Relaxed structures: amorphous Si22Ag20Te58

A learned potential made each cell by melting and quenching, and DFT then relaxed it at 0 K.

A cell of the glass, with its volume free (20 Ag, 22 Si and 58 Te atoms), relaxed in r2SCAN+rVV10:
100
Lattice="14.4781 0 0 0 14.4781 0 0 0 14.4781" pbc="T T T"
Ag 12.986 12.666 0.005
Ag 8.311 3.497 0.098
Te 1.175 6.32 0.148
Ag 4.775 12.825 0.169
Te 3.119 0.585 0.617
Te 10.047 9.844 0.633
Si 13.211 6.042 1.03
Te 14.466 2.3 1.752
Te 8.288 5.739 1.907
Te 0.738 12.388 1.91
Te 5.054 7.412 2.014
Te 9.085 13.46 2.064
Te 5.871 11.121 2.328
Te 4.458 4.571 2.383
Si 12.694 4.041 2.472
Ag 10.133 7.652 2.536
Ag 12.893 10.715 2.531
Te 11.841 13.272 2.495
Ag 1.752 4.338 2.634
Te 4.992 1.395 2.693
Te 12.946 7.92 2.734
Te 2.959 8.888 3.17
Te 10.541 2.718 3.276
Ag 1.013 7.119 3.554
Si 7.934 11.776 3.625
Si 8.677 4.288 3.931
Ag 7.771 0.53 4.016
Ag 4.987 13.386 4.03
Si 0.526 13.313 4.22
Te 8.996 9.575 4.42
Te 0.565 1.344 4.491
Ag 3.401 1.24 4.899
Ag 11.573 6.752 4.872
Te 6.874 2.895 4.99
Te 13.003 4.354 4.976
Te 1.18 5.13 5.303
Te 2.669 12.428 5.309
Te 13.238 10.07 5.528
Te 4.454 8.759 5.629
Te 8.933 6.135 5.724
Te 7.191 12.821 5.774
Si 13.442 12.593 5.855
Si 10.764 10.527 5.997
Te 10.877 13.062 6.027
Te 4.243 6.271 6.879
Te 10.578 1.959 7.215
Ag 2.167 14.438 7.243
Ag 2.705 10.302 7.259
Te 3.241 2.473 7.405
Ag 7.875 2.324 7.616
Te 12.059 7.431 7.699
Si 10.19 5.738 7.902
Si 10.567 9.463 8.118
Te 6.467 9.552 8.123
Te 14.449 12.989 8.149
Te 1.058 8.325 8.286
Ag 12.121 0.098 8.586
Si 11.361 3.834 8.573
Te 6.529 0.083 8.713
Te 13.839 4.542 8.916
Si 3.207 7.317 9.021
Si 4.903 1.871 9.168
Te 6.19 4.062 9.225
Si 8.578 8.768 9.224
Te 3.503 12.167 9.211
Te 14.306 1.787 9.395
Te 11.889 10.944 9.661
Te 8.796 6.381 9.895
Si 4.909 8.7 10.023
Te 2.637 5.404 10.651
Te 10.257 14.156 10.728
Te 10.725 3.769 11.038
Si 4.599 10.804 10.993
Ag 7.635 0.634 11.187
Te 0.36 8.9 11.22
Te 3.456 1.662 11.323
Ag 2.402 13.591 11.315
Si 8.52 9.699 11.358
Te 7.019 11.726 11.454
Te 7.283 3.387 11.727
Ag 13.175 5.098 11.668
Si 13.634 1.338 11.848
Te 5.645 7.058 11.816
Si 10.731 10.304 11.792
Si 11.317 1.523 12.048
Si 0.729 6.482 12.02
Te 14.29 13.419 12.083
Te 0.238 3.191 13.145
Te 3.391 10.829 13.223
Te 10.37 12.425 13.2
Te 7.851 8.304 13.377
Si 4.829 1.59 13.484
Si 11.759 9 13.467
Te 11.524 6.419 13.577
Te 6.801 0.113 13.79
Ag 4.449 8.398 13.996
Te 14.052 9.803 13.956
Te 5.508 4.013 14.053
Ag 6.495 10.723 14.112
Te 10.577 1.933 14.375

A cell of the glass, with its volume free (20 Ag, 22 Si and 58 Te atoms), relaxed in r2SCAN+rVV10:
100
Lattice="14.4014 0 0 0 14.4014 0 0 0 14.4014" pbc="T T T"
Si 6.966 7.636 0.184
Te 1.32 5.734 0.262
Si 2.446 9.315 0.273
Te 6.444 0.256 0.468
Ag 10.888 7.865 0.626
Si 2.553 1.587 0.948
Te 8.905 3.008 1.035
Te 12.992 9.833 1.019
Te 10.22 13.343 1.144
Si 5.345 6.258 1.235
Si 4.818 2.119 1.288
Si 3.145 7.276 1.286
Si 11.382 3.441 1.471
Ag 13.697 7.154 1.526
Ag 1.057 10.991 1.497
Te 7.84 9.426 1.711
Si 8.517 0.611 1.942
Te 1.813 3.725 2.241
Te 3.456 12.053 2.285
Te 11.481 5.759 2.515
Si 2.232 14.327 2.585
Ag 8.993 7.115 2.863
Te 14.392 13.234 2.857
Te 12.001 1.991 3.456
Ag 8.379 4.33 3.46
Te 6.343 6.086 3.533
Si 0.308 7.689 3.72
Te 5.086 2.515 3.76
Te 2.863 7.644 3.764
Ag 10.957 13.667 3.81
Te 6.097 12.712 3.997
Ag 14.288 3.275 4.178
Te 8.27 0.463 4.521
Si 3.274 0.84 4.47
Te 10.584 10.775 4.497
Ag 3.472 10.231 4.588
Ag 7.924 11.089 5.218
Te 9.832 2.914 5.279
Te 14.195 9.6 5.424
Te 14.256 5.774 5.455
Te 10.282 8.07 5.56
Ag 0.558 13.544 5.675
Si 4.337 13.582 5.706
Te 5.789 8.983 5.799
Te 1.542 1.867 5.957
Si 12.763 7.691 6.216
Te 12.228 13.918 6.293
Te 3.788 5.086 6.425
Te 2.622 11.952 6.567
Si 10.829 11.893 6.796
Te 7.225 3.219 6.973
Te 8.44 5.772 7.251
Si 4.707 7.319 7.329
Te 5.479 0.39 7.592
Ag 6.781 10.589 7.737
Te 8.567 12.695 7.706
Te 12.934 3.292 7.841
Ag 3.092 1.87 8.456
Si 2.34 5.407 8.496
Ag 10.789 5.128 8.555
Te 12.069 10.578 8.557
Si 14.372 5.193 8.748
Te 12.871 7.253 8.722
Te 2.669 7.939 8.715
Te 11.058 0.339 9.104
Te 6.372 6.571 9.158
Te 0.762 0.244 9.509
Te 7.864 2.226 9.549
Te 4.496 10.946 9.542
Te 8.256 8.916 9.613
Ag 4.105 13.822 9.788
Si 13.13 1.714 9.852
Ag 13.074 12.722 10.058
Te 9.797 11.39 10.342
Ag 5.285 2.093 10.385
Te 3.309 4.076 10.424
Si 6.435 10.159 10.938
Ag 0.992 2.555 11.245
Te 11.002 4.75 11.34
Te 14.121 5.012 11.284
Te 0.214 10.063 11.277
Te 8.047 4.395 11.517
Te 10.083 0.601 11.918
Si 11.892 2.409 11.85
Ag 3.64 12.081 11.981
Te 7.462 12.148 12.064
Te 4.247 0.488 12.395
Te 1.712 8.114 12.548
Te 10.675 9.519 12.5
Te 5.474 8.359 12.553
Te 12.918 13.124 12.844
Ag 7.773 1.929 12.904
Si 12.867 10.583 13.032
Si 1.859 1.222 13.109
Te 1.305 13.097 13.301
Te 8.873 6.262 13.794
Te 13.097 2.619 14.13
Te 5.206 4.161 14.185
Te 4.636 10.625 14.173
Ag 8.988 11.142 14.257

A cell of the glass, with its volume free (20 Ag, 22 Si and 58 Te atoms), relaxed in r2SCAN+rVV10:
100
Lattice="14.3921 0 0 0 14.3921 0 0 0 14.3921" pbc="T T T"
Si 5.818 12.624 0.031
Si 0.589 7.875 0.224
Te 10.672 7.584 0.289
Te 2.987 7.055 0.6
Ag 7.084 1.127 0.673
Te 6.157 4.895 0.733
Ag 11.66 10.2 0.712
Si 5.059 2.553 0.865
Si 7.904 12.53 1.154
Ag 4.147 9.507 1.406
Ag 2.031 11.376 1.372
Te 12.084 12.886 1.359
Te 3.923 13.573 1.531
Ag 9.57 14.32 1.594
Te 6.905 8.644 1.723
Te 12.666 2.784 1.924
Te 13.991 8.123 2.565
Si 7.991 10.723 2.694
Te 0.846 4.088 2.777
Si 4.413 2.435 3.121
Te 9.393 5.21 3.142
Te 0.925 0.132 3.309
Te 10.304 9.989 3.297
Te 6.623 1.211 3.388
Si 11.799 4.521 3.571
Si 13.717 5.911 3.745
Si 4.608 12.42 3.74
Te 3.032 10.46 3.895
Ag 12.68 13.421 4.047
Te 10.177 0.531 4.217
Si 2.816 1.325 4.445
Te 5.201 4.506 4.395
Te 2.906 6.061 4.355
Si 6.778 11.704 4.44
Ag 8.436 2.875 4.551
Ag 13.76 1.536 5.15
Ag 1.018 12.274 5.061
Te 6.942 7.573 5.292
Ag 10.547 11.753 5.326
Si 8.755 5.916 5.587
Te 8.328 13.337 5.726
Te 4.383 14.101 5.727
Te 11.817 3.386 5.852
Si 14.205 6.312 6.044
Te 0.092 8.902 6.067
Te 10.793 7.297 6.212
Te 1.742 2.63 6.349
Te 12.938 12.13 6.524
Te 5.841 10.851 6.674
Si 1.801 5.325 6.826
Ag 5.442 3.879 7.118
Te 8.238 3.985 7.11
Si 12.355 5.53 7.212
Te 2.58 12.603 7.423
Te 8.093 9.42 7.512
Te 3.036 7.552 7.766
Te 13.047 0.194 7.893
Ag 2.242 0.716 8.509
Si 14.106 9.418 8.538
Te 6.723 0.335 8.827
Te 4.596 2.073 8.998
Te 11.64 9.294 8.975
Te 0.901 4.134 9.108
Te 4.995 6.049 9.162
Te 10.178 13.148 9.4
Ag 12.619 4.723 9.5
Ag 6.703 8.163 9.495
Te 0.786 11.428 9.728
Te 10.345 2.618 9.932
Te 1.26 7.925 9.911
Te 8.453 11.068 9.946
Si 13.89 13.609 10.109
Te 10.371 6.314 10.285
Ag 6.035 12.489 10.261
Ag 8.527 0.517 11.036
Te 6.69 3.806 10.962
Te 1.346 0.567 11.193
Te 12.785 2.546 11.254
Te 4.186 10.704 11.268
Ag 3.561 13.403 11.413
Si 9.193 4.39 11.465
Ag 1.625 5.299 11.466
Te 11.853 9.669 11.721
Te 12.022 13.385 11.84
Te 7.603 7.84 12.111
Te 3.935 6.802 12.17
Si 10.173 7.891 12.29
Te 5.986 14.388 12.593
Si 5.141 4.648 12.852
Te 13.897 6.225 13.011
Te 3.322 2.87 13.314
Te 9.524 1.383 13.643
Te 9.057 11.341 13.611
Ag 12.697 3.802 13.733
Si 4.935 10.572 13.685
Si 7.105 9.699 13.754
Te 9.899 4.196 13.879
Te 13.944 13.988 14.005
Te 0.179 10.325 14.107
Ag 1.368 4.556 14.366

A cell of the glass, with its volume free (20 Ag, 22 Si and 58 Te atoms), relaxed in r2SCAN+rVV10:
100
Lattice="14.4119 0 0 0 14.4119 0 0 0 14.4119" pbc="T T T"
Te 3.539 11.003 0.03
Te 11.425 4.095 0.256
Te 10.372 0.26 0.576
Ag 6.046 3.078 0.823
Ag 13.496 5.813 0.99
Te 7.109 12.311 0.958
Te 0.333 13.638 0.956
Te 9.499 5.934 1.41
Te 0.849 9.421 1.567
Te 4.99 5.612 1.865
Si 2.239 12.119 1.925
Te 0.735 3.064 1.955
Si 8.441 14.197 2.044
Te 11.746 11.089 2.126
Te 3.933 14.201 2.116
Ag 4.923 8.441 2.347
Te 7.622 8.821 2.384
Ag 11.879 0.787 2.856
Ag 7.475 4.684 2.876
Te 7.083 1.648 2.977
Si 13.227 9.294 3.173
Te 12.354 6.925 3.336
Te 12.481 3.376 3.358
Ag 9.47 10.456 3.613
Ag 9.56 2.75 3.738
Te 2.607 2.925 3.951
Si 3.584 5.257 3.956
Te 1.627 6.864 4.026
Si 2.817 11.402 4.131
Ag 9.815 5.587 4.291
Te 8.958 13.123 4.333
Te 11.758 12.934 4.401
Te 3.499 8.981 4.597
Te 5.242 11.868 4.715
Te 7.765 7.517 4.848
Te 6.66 3.87 5.528
Te 13.936 9.752 5.5
Te 1.175 12.48 5.763
Te 13.863 3.413 5.887
Si 4.643 5.152 6.077
Ag 14.375 6.159 6.244
Ag 11.921 7.932 6.171
Te 9.384 9.366 6.188
Te 10.111 1.637 6.297
Te 2.866 0.279 6.355
Te 10.507 5.679 7.02
Si 11.63 3.466 7.085
Te 2.833 3.922 7.489
Ag 8.439 3.501 7.617
Te 4.951 7.15 7.626
Te 4.77 11.216 7.606
Ag 7.557 10.979 7.908
Te 6.274 0.932 7.975
Si 4.322 13.744 8.157
Te 13.266 0.552 8.448
Te 0.996 7.59 8.413
Te 9.824 12.522 8.38
Si 2.938 6.123 8.773
Ag 9.102 0.842 8.946
Si 12.276 2.761 9.207
Ag 4.24 2.5 9.513
Te 13.064 9.936 9.538
Te 7.313 4.894 9.721
Te 7.67 8.785 9.772
Te 0.733 11.811 9.783
Te 14.004 4.43 10.001
Si 10.955 11.195 10.177
Te 3.943 9.823 10.255
Ag 6.917 2.115 10.397
Te 11.067 6.922 10.552
Si 13.8 13.814 10.606
Te 3.448 14.241 10.569
Te 10.399 2.504 10.928
Si 9.806 9.194 11.046
Te 3.862 5.031 11.11
Si 9.365 4.956 11.106
Te 7.072 12.576 11.218
Si 6.158 10.203 11.271
Si 1.133 0.689 11.52
Si 0.468 2.934 11.81
Te 11.674 12.991 11.905
Ag 6.091 6.571 12.004
Te 0.832 7.788 12.144
Ag 1.883 10.723 12.19
Si 2.11 4.252 12.833
Ag 12.189 6.135 12.917
Te 7.047 1.579 13.072
Te 8.118 5.116 13.319
Ag 13.897 12.068 13.277
Te 6.223 8.975 13.432
Si 6.222 13.66 13.359
Te 13.342 1.927 13.472
Te 9.305 9.337 13.559
Si 14.204 9.687 13.593
Si 2 0.274 13.677
Si 3.988 13.501 14.087
Ag 9.708 12.044 14.168
Te 3.162 2.501 14.396
Te 1.592 6.235 14.402
Te 12.007 8.613 14.358

A cell of the glass, with its volume free (20 Ag, 22 Si and 58 Te atoms), relaxed in r2SCAN+rVV10:
100
Lattice="14.3354 0 0 0 14.3354 0 0 0 14.3354" pbc="T T T"
Te 3.975 3.156 0.026
Te 9.076 6.224 0.128
Si 5.013 7.576 0.714
Si 5.34 9.894 0.884
Te 14.17 13.032 0.896
Te 4.403 13.73 0.977
Te 10.165 0.149 1.118
Si 5.975 4.425 1.053
Te 1.902 4.728 1.39
Ag 1.08 8.541 1.437
Si 3.606 11.4 1.536
Te 7.645 10.079 1.853
Si 12.472 0.243 2.097
Te 7.645 2.856 2.05
Si 13.076 2.478 2.157
Te 13.861 6.479 2.335
Ag 1.851 14.214 2.403
Ag 7.975 7.319 2.629
Te 11.222 10.309 2.559
Ag 6.596 0.313 2.669
Ag 8.803 12.712 2.66
Ag 3.953 1.624 2.771
Te 5.346 6.183 2.817
Si 13.345 11.691 2.92
Te 1.11 2.57 3.108
Te 11.575 3.591 3.725
Si 2.846 11.268 3.77
Te 0.618 10.014 3.899
Ag 12.136 8.05 4.061
Te 12.62 13.573 4.411
Te 9.811 6.485 4.469
Ag 7.036 9.55 4.505
Te 4.16 9.325 4.64
Te 7.035 12.705 4.831
Te 5.124 2.93 4.858
Ag 4.87 0.151 5.089
Te 2.374 13.334 5.099
Te 3.217 5.97 5.526
Te 9.509 1.302 5.598
Ag 13.606 3.965 5.595
Te 11.01 9.982 6.094
Te 13.678 6.737 6.165
Si 3.349 3.664 6.572
Si 9.616 7.83 6.575
Ag 5.77 6.596 6.68
Si 7.914 14.091 6.777
Te 7.846 4.612 6.914
Te 1.236 2.465 7.044
Si 1.637 7.155 7.084
Te 7.38 8.816 7.13
Te 2.773 9.442 7.239
Ag 3.232 0.601 7.555
Te 12.766 0.094 7.732
Si 10.768 1.704 7.765
Te 11.701 4.072 7.98
Te 13.466 10.467 8.05
Si 9.762 5.923 8.116
Te 6.003 0.845 8.241
Ag 11.174 11.927 8.192
Te 5.258 11.452 8.26
Si 9.059 13.056 8.549
Si 4.4 4.093 8.645
Si 6.585 3.322 8.726
Te 4.494 6.522 9.306
Si 1.449 6.94 9.442
Te 13.145 7.231 9.39
Te 3.03 12.858 9.404
Te 9.518 0.938 9.8
Te 13.996 0.916 10.111
Te 7.344 11.943 10.083
Te 2.319 9.183 10.313
Te 3.359 2.744 10.559
Te 9.569 6.268 10.634
Te 14.233 10.897 10.738
Ag 12.269 4.943 10.798
Te 11.196 11.509 10.93
Te 1.109 5.013 11.076
Te 7.23 3.542 11.185
Ag 10.459 8.839 11.215
Ag 5.565 1.31 11.425
Ag 5.894 6.061 11.618
Te 7.175 8.575 11.618
Te 13.343 8.389 11.956
Te 3.829 13.577 11.965
Si 12.588 0.617 12.204
Si 3.694 4.885 12.209
Te 11.31 2.947 12.523
Te 5.387 10.474 12.716
Te 7.638 0.561 13.019
Ag 10.931 13.27 13.052
Te 0.486 1.678 13.244
Te 8.302 12.205 13.159
Ag 9.008 9.011 13.725
Si 6.622 6.2 13.94
Te 2.798 7.136 13.884
Ag 8.966 3.219 13.994
Te 11.464 10.219 14.093
Te 12.818 5.822 14.162
Te 1.87 10.605 14.214
Si 13.13 3.311 14.276

A cell of the glass, with its volume free (20 Ag, 22 Si and 58 Te atoms), relaxed in r2SCAN+rVV10:
100
Lattice="14.3341 0 0 0 14.3341 0 0 0 14.3341" pbc="T T T"
Te 2.548 10.285 0.077
Si 3.094 5.073 0.178
Si 0.696 4.945 0.341
Ag 12.171 13.33 0.429
Te 7.743 3.15 0.468
Te 4.329 7.275 0.68
Te 8.452 7.311 0.667
Si 10.876 6.948 1.119
Te 0.143 7.291 1.317
Ag 8.709 10.136 1.335
Si 4.461 11.455 1.358
Ag 13.674 3.259 1.524
Te 1.599 14.12 1.458
Te 13.228 10.873 1.605
Te 3.972 3.404 1.856
Te 11.053 4.596 1.989
Te 11.754 1.175 2.168
Te 6.149 10.039 2.533
Ag 7.326 12.708 2.501
Ag 1.267 9.761 2.575
Te 11.205 9.071 2.68
Si 3.549 13.098 2.794
Si 4.195 6.961 3.16
Ag 11.854 12.753 3.187
Te 5.437 0.288 3.46
Te 2.579 5.146 3.663
Te 6.557 6.295 3.749
Te 0.857 2.272 3.961
Ag 0.136 11.976 3.976
Te 9.438 11.909 4.07
Si 12.961 1.289 4.421
Te 7.847 2.518 4.404
Te 3.125 8.888 4.379
Ag 9.597 4.7 4.518
Te 9.601 7.419 5.008
Te 2.61 12.507 5.041
Te 13.556 5.829 5.268
Ag 6.001 12.686 5.349
Ag 2.987 1.001 5.389
Te 12.788 9.867 5.623
Te 12.914 13.534 5.78
Te 11.282 2.798 5.861
Ag 1.693 7.055 5.863
Si 11.86 7.558 6.164
Te 5.831 10.102 6.234
Te 5.692 5.551 6.263
Te 8.629 13.422 6.291
Si 6.809 3.254 6.528
Si 13.087 4.114 7.102
Ag 9.186 5.668 7.261
Ag 8.226 9.098 7.255
Te 4.62 2.17 7.378
Ag 9.936 1.157 7.721
Te 9.866 11.265 7.742
Te 0.411 2.381 7.865
Te 2.72 5.597 8.117
Te 1.229 8.867 8.094
Te 13.241 10.447 8.342
Te 5.609 14.079 8.365
Te 8.397 3.348 8.525
Te 11.207 7.277 8.613
Te 4.438 10.417 8.567
Ag 13.792 13.181 8.575
Te 7.228 7.106 8.893
Si 12.924 5.463 9.015
Ag 4.331 7.693 9.008
Si 0.653 6.623 9.145
Te 1.919 14.053 9.457
Te 11.639 0.4 9.768
Si 13.411 2.195 10.122
Te 6.989 10.854 10.312
Te 9.816 11.685 10.527
Te 7.116 0.556 10.575
Te 2.083 3.84 10.818
Si 12.615 4.268 11.046
Te 5.911 4.406 11.182
Si 0.588 0.777 11.269
Ag 10.118 4.768 11.264
Te 8.735 7.154 11.306
Si 5.03 1.885 11.404
Si 0.822 7.148 11.412
Te 3.318 7.573 11.72
Te 0.116 9.59 11.694
Te 3.944 13.19 12.141
Si 3.736 5.1 12.233
Te 11.843 9.076 12.448
Ag 10.883 14.248 12.386
Te 13.993 13.081 12.587
Te 9.48 2.346 12.716
Si 13.907 5.554 12.664
Te 6.479 9.939 12.847
Te 1.682 2.151 13.117
Ag 7.648 5.382 13.124
Ag 11.61 4.011 13.595
Si 1.974 12.684 13.742
Te 9.872 11.899 13.755
Si 5.611 12.145 13.776
Si 12.621 7.165 13.9
Te 5.492 1.615 14.017
Te 7.65 13.691 14.165
